Relaxed structures from a DFT study of CH3F adsorbed on Cu(111)

They can include metastable forms and reference structures, such as a clean host or a free molecule. Learned potentials proposed many of the starting structures, and made any amorphous part.

A slab (CCu64FH3), relaxed in rev-vdW-DF2 with the first 32 atoms held:
69
Lattice="10.2041 0 0 -5.102 8.837 0 0 0 25" pbc="T T F"
Cu 1.276 0.736 6
Cu 3.826 0.736 6
Cu 6.378 0.736 6
Cu 8.929 0.736 6
Cu 0 2.946 6
Cu 2.551 2.946 6
Cu 5.102 2.946 6
Cu 7.653 2.946 6
Cu -1.276 5.155 6
Cu 1.275 5.155 6
Cu 3.826 5.155 6
Cu 6.378 5.155 6
Cu -2.551 7.364 6
Cu 0 7.364 6
Cu 2.551 7.364 6
Cu 5.102 7.364 6
Cu 0 0 8.083
Cu 2.551 0 8.083
Cu 5.102 0 8.083
Cu 7.653 0 8.083
Cu -1.276 2.209 8.083
Cu 1.275 2.209 8.083
Cu 3.826 2.209 8.083
Cu 6.378 2.209 8.083
Cu -2.551 4.418 8.083
Cu 0 4.418 8.083
Cu 2.551 4.418 8.083
Cu 5.102 4.418 8.083
Cu -3.827 6.628 8.083
Cu -1.276 6.628 8.083
Cu 1.276 6.628 8.083
Cu 3.826 6.628 8.083
Cu -0.032 1.492 10.147
Cu 2.518 1.492 10.148
Cu -1.306 3.702 10.146
Cu 1.243 3.701 10.149
Cu 3.792 3.702 10.146
Cu 6.344 3.702 10.145
Cu -2.584 5.911 10.15
Cu -0.033 5.91 10.148
Cu 2.518 5.91 10.148
Cu 5.069 5.91 10.149
Cu -3.86 8.12 10.149
Cu -1.309 8.12 10.149
Cu 3.794 8.119 10.149
Cu 5.072 1.49 10.155
Cu 7.617 1.489 10.154
Cu 1.242 8.122 10.157
Cu 1.236 0.76 12.211
Cu 3.781 0.76 12.206
Cu 6.338 0.759 12.231
Cu 8.894 0.759 12.204
Cu -0.04 2.969 12.21
Cu 2.511 2.969 12.21
Cu 5.06 2.975 12.199
Cu 7.616 2.974 12.197
Cu -1.316 5.177 12.211
Cu 1.236 5.177 12.21
Cu 3.787 5.177 12.211
Cu 6.337 5.178 12.21
Cu -2.592 7.387 12.21
Cu -0.044 7.382 12.205
Cu 2.515 7.382 12.205
Cu 5.063 7.386 12.21
F 6.327 0.699 14.926
H 7.439 2.374 15.282
H 5.648 2.582 15.328
C 6.487 1.926 15.6
H 6.491 1.721 16.678

A slab (CCu64FH3), relaxed in rev-vdW-DF2 with the first 32 atoms held:
69
Lattice="10.2041 0 0 -5.102 8.837 0 0 0 25" pbc="T T F"
Cu 1.276 0.736 6
Cu 3.826 0.736 6
Cu 6.378 0.736 6
Cu 8.929 0.736 6
Cu 0 2.946 6
Cu 2.551 2.946 6
Cu 5.102 2.946 6
Cu 7.653 2.946 6
Cu -1.276 5.155 6
Cu 1.275 5.155 6
Cu 3.826 5.155 6
Cu 6.378 5.155 6
Cu -2.551 7.364 6
Cu 0 7.364 6
Cu 2.551 7.364 6
Cu 5.102 7.364 6
Cu 0 0 8.083
Cu 2.551 0 8.083
Cu 5.102 0 8.083
Cu 7.653 0 8.083
Cu -1.276 2.209 8.083
Cu 1.275 2.209 8.083
Cu 3.826 2.209 8.083
Cu 6.378 2.209 8.083
Cu -2.551 4.418 8.083
Cu 0 4.418 8.083
Cu 2.551 4.418 8.083
Cu 5.102 4.418 8.083
Cu -3.827 6.628 8.083
Cu -1.276 6.628 8.083
Cu 1.276 6.628 8.083
Cu 3.826 6.628 8.083
Cu -0.033 1.492 10.149
Cu 5.069 1.491 10.149
Cu 7.62 1.491 10.148
Cu -1.308 3.701 10.149
Cu 1.243 3.701 10.149
Cu 3.793 3.7 10.147
Cu -0.032 5.911 10.148
Cu 2.517 5.912 10.145
Cu -3.859 8.121 10.146
Cu -1.307 8.12 10.148
Cu 1.242 8.12 10.149
Cu 3.792 8.12 10.145
Cu 2.518 1.492 10.15
Cu 6.345 3.704 10.156
Cu -2.587 5.909 10.156
Cu 5.072 5.909 10.153
Cu 1.235 0.76 12.211
Cu 3.787 0.76 12.211
Cu 6.338 0.759 12.21
Cu 8.889 0.759 12.211
Cu -0.038 2.968 12.21
Cu 2.511 2.969 12.211
Cu 5.058 2.966 12.205
Cu 7.617 2.964 12.205
Cu -1.308 5.177 12.205
Cu 1.237 5.179 12.211
Cu 3.78 5.178 12.199
Cu 6.338 5.178 12.232
Cu -2.59 7.393 12.204
Cu -0.039 7.388 12.21
Cu 2.512 7.387 12.208
Cu 5.059 7.394 12.198
F 6.41 5.169 14.922
H 4.409 5.334 15.292
H 5.352 6.872 15.312
C 5.352 5.81 15.596
H 5.519 5.693 16.675

A slab (CCu64FH3), relaxed in rev-vdW-DF2 with the first 32 atoms held:
69
Lattice="10.2041 0 0 -5.102 8.837 0 0 0 25" pbc="T T F"
Cu 1.276 0.736 6
Cu 3.826 0.736 6
Cu 6.378 0.736 6
Cu 8.929 0.736 6
Cu 0 2.946 6
Cu 2.551 2.946 6
Cu 5.102 2.946 6
Cu 7.653 2.946 6
Cu -1.276 5.155 6
Cu 1.275 5.155 6
Cu 3.826 5.155 6
Cu 6.378 5.155 6
Cu -2.551 7.364 6
Cu 0 7.364 6
Cu 2.551 7.364 6
Cu 5.102 7.364 6
Cu 0 0 8.083
Cu 2.551 0 8.083
Cu 5.102 0 8.083
Cu 7.653 0 8.083
Cu -1.276 2.209 8.083
Cu 1.275 2.209 8.083
Cu 3.826 2.209 8.083
Cu 6.378 2.209 8.083
Cu -2.551 4.418 8.083
Cu 0 4.418 8.083
Cu 2.551 4.418 8.083
Cu 5.102 4.418 8.083
Cu -3.827 6.628 8.083
Cu -1.276 6.628 8.083
Cu 1.276 6.628 8.083
Cu 3.826 6.628 8.083
Cu -0.032 1.492 10.148
Cu 2.517 1.493 10.146
Cu -1.308 3.701 10.148
Cu 1.243 3.701 10.149
Cu 3.793 3.701 10.148
Cu 6.344 3.702 10.149
Cu -2.584 5.91 10.15
Cu -0.033 5.908 10.146
Cu 2.518 5.909 10.146
Cu 5.069 5.91 10.149
Cu -3.86 8.12 10.149
Cu -1.31 8.119 10.145
Cu 3.795 8.12 10.148
Cu 5.072 1.491 10.155
Cu 7.618 1.491 10.157
Cu 1.243 8.124 10.154
Cu 1.237 0.759 12.211
Cu 3.781 0.758 12.201
Cu 6.338 0.759 12.232
Cu 8.895 0.758 12.206
Cu -0.038 2.969 12.21
Cu 2.511 2.968 12.21
Cu 5.06 2.973 12.207
Cu 7.616 2.974 12.205
Cu -1.315 5.178 12.211
Cu 1.236 5.178 12.21
Cu 3.786 5.178 12.211
Cu 6.338 5.179 12.211
Cu -2.591 7.387 12.21
Cu -0.043 7.382 12.196
Cu 2.514 7.382 12.202
Cu 5.063 7.386 12.21
F 6.405 0.78 14.929
H 0.799 7.665 15.253
H 4.563 0.03 15.387
C 0.518 8.666 15.61
H 0.718 8.769 16.684

A slab (CCu64FH3), relaxed in rev-vdW-DF2 with the first 32 atoms held:
69
Lattice="10.2041 0 0 -5.102 8.837 0 0 0 25" pbc="T T F"
Cu 1.276 0.736 6
Cu 3.826 0.736 6
Cu 6.378 0.736 6
Cu 8.929 0.736 6
Cu 0 2.946 6
Cu 2.551 2.946 6
Cu 5.102 2.946 6
Cu 7.653 2.946 6
Cu -1.276 5.155 6
Cu 1.275 5.155 6
Cu 3.826 5.155 6
Cu 6.378 5.155 6
Cu -2.551 7.364 6
Cu 0 7.364 6
Cu 2.551 7.364 6
Cu 5.102 7.364 6
Cu 0 0 8.083
Cu 2.551 0 8.083
Cu 5.102 0 8.083
Cu 7.653 0 8.083
Cu -1.276 2.209 8.083
Cu 1.275 2.209 8.083
Cu 3.826 2.209 8.083
Cu 6.378 2.209 8.083
Cu -2.551 4.418 8.083
Cu 0 4.418 8.083
Cu 2.551 4.418 8.083
Cu 5.102 4.418 8.083
Cu -3.827 6.628 8.083
Cu -1.276 6.628 8.083
Cu 1.276 6.628 8.083
Cu 3.826 6.628 8.083
Cu 2.519 1.491 10.145
Cu 5.069 1.492 10.149
Cu 7.619 1.492 10.149
Cu 3.795 3.702 10.146
Cu 6.344 3.702 10.148
Cu -2.585 5.91 10.148
Cu -0.033 5.911 10.149
Cu 2.519 5.91 10.148
Cu 5.069 5.91 10.149
Cu -3.86 8.117 10.145
Cu -1.309 8.119 10.149
Cu 3.793 8.118 10.148
Cu -0.034 1.496 10.154
Cu -1.307 3.7 10.157
Cu 1.239 3.7 10.155
Cu 1.242 8.12 10.15
Cu 1.24 0.753 12.197
Cu 3.787 0.759 12.21
Cu 6.336 0.759 12.211
Cu 8.886 0.755 12.204
Cu -0.04 2.968 12.232
Cu 2.517 2.967 12.199
Cu 5.061 2.969 12.211
Cu 7.606 2.968 12.205
Cu -1.319 5.184 12.205
Cu 1.238 5.181 12.206
Cu 3.787 5.177 12.21
Cu 6.336 5.178 12.209
Cu -2.592 7.388 12.211
Cu -0.041 7.388 12.211
Cu 2.511 7.387 12.211
Cu 5.063 7.387 12.21
F -0.105 2.976 14.925
H 0.821 1.187 15.257
H 1.865 2.654 15.35
C 0.882 2.23 15.598
H 0.685 2.302 16.675

A slab (CCu64FH3), relaxed in rev-vdW-DF2 with the first 32 atoms held:
69
Lattice="10.2041 0 0 -5.102 8.837 0 0 0 25" pbc="T T F"
Cu 1.276 0.736 6
Cu 3.826 0.736 6
Cu 6.378 0.736 6
Cu 8.929 0.736 6
Cu 0 2.946 6
Cu 2.551 2.946 6
Cu 5.102 2.946 6
Cu 7.653 2.946 6
Cu -1.276 5.155 6
Cu 1.275 5.155 6
Cu 3.826 5.155 6
Cu 6.378 5.155 6
Cu -2.551 7.364 6
Cu 0 7.364 6
Cu 2.551 7.364 6
Cu 5.102 7.364 6
Cu 0 0 8.083
Cu 2.551 0 8.083
Cu 5.102 0 8.083
Cu 7.653 0 8.083
Cu -1.276 2.209 8.083
Cu 1.275 2.209 8.083
Cu 3.826 2.209 8.083
Cu 6.378 2.209 8.083
Cu -2.551 4.418 8.083
Cu 0 4.418 8.083
Cu 2.551 4.418 8.083
Cu 5.102 4.418 8.083
Cu -3.827 6.628 8.083
Cu -1.276 6.628 8.083
Cu 1.276 6.628 8.083
Cu 3.826 6.628 8.083
Cu 5.069 1.492 10.148
Cu 7.619 1.493 10.148
Cu -1.309 3.701 10.148
Cu 1.242 3.702 10.149
Cu 3.794 3.701 10.148
Cu 6.344 3.701 10.148
Cu -2.584 5.909 10.145
Cu -0.033 5.91 10.149
Cu 5.069 5.908 10.146
Cu -1.307 8.12 10.146
Cu 1.242 8.12 10.149
Cu 3.792 8.12 10.146
Cu -0.031 1.491 10.156
Cu 2.515 1.491 10.156
Cu 2.518 5.91 10.15
Cu -3.86 8.124 10.153
Cu 1.236 0.759 12.231
Cu 3.792 0.758 12.205
Cu 6.337 0.759 12.211
Cu 8.883 0.758 12.205
Cu -0.043 2.974 12.205
Cu 2.514 2.974 12.205
Cu 5.063 2.969 12.209
Cu 7.612 2.969 12.209
Cu -1.317 5.178 12.211
Cu 1.235 5.18 12.211
Cu 3.787 5.178 12.211
Cu 6.338 5.178 12.209
Cu -2.587 7.382 12.198
Cu -0.04 7.387 12.211
Cu 2.51 7.387 12.211
Cu 5.058 7.382 12.197
F 1.217 0.813 14.927
H -3.101 7.809 15.333
H 5.303 7.914 15.273
C -3.978 8.416 15.598
H -4.003 8.618 16.677
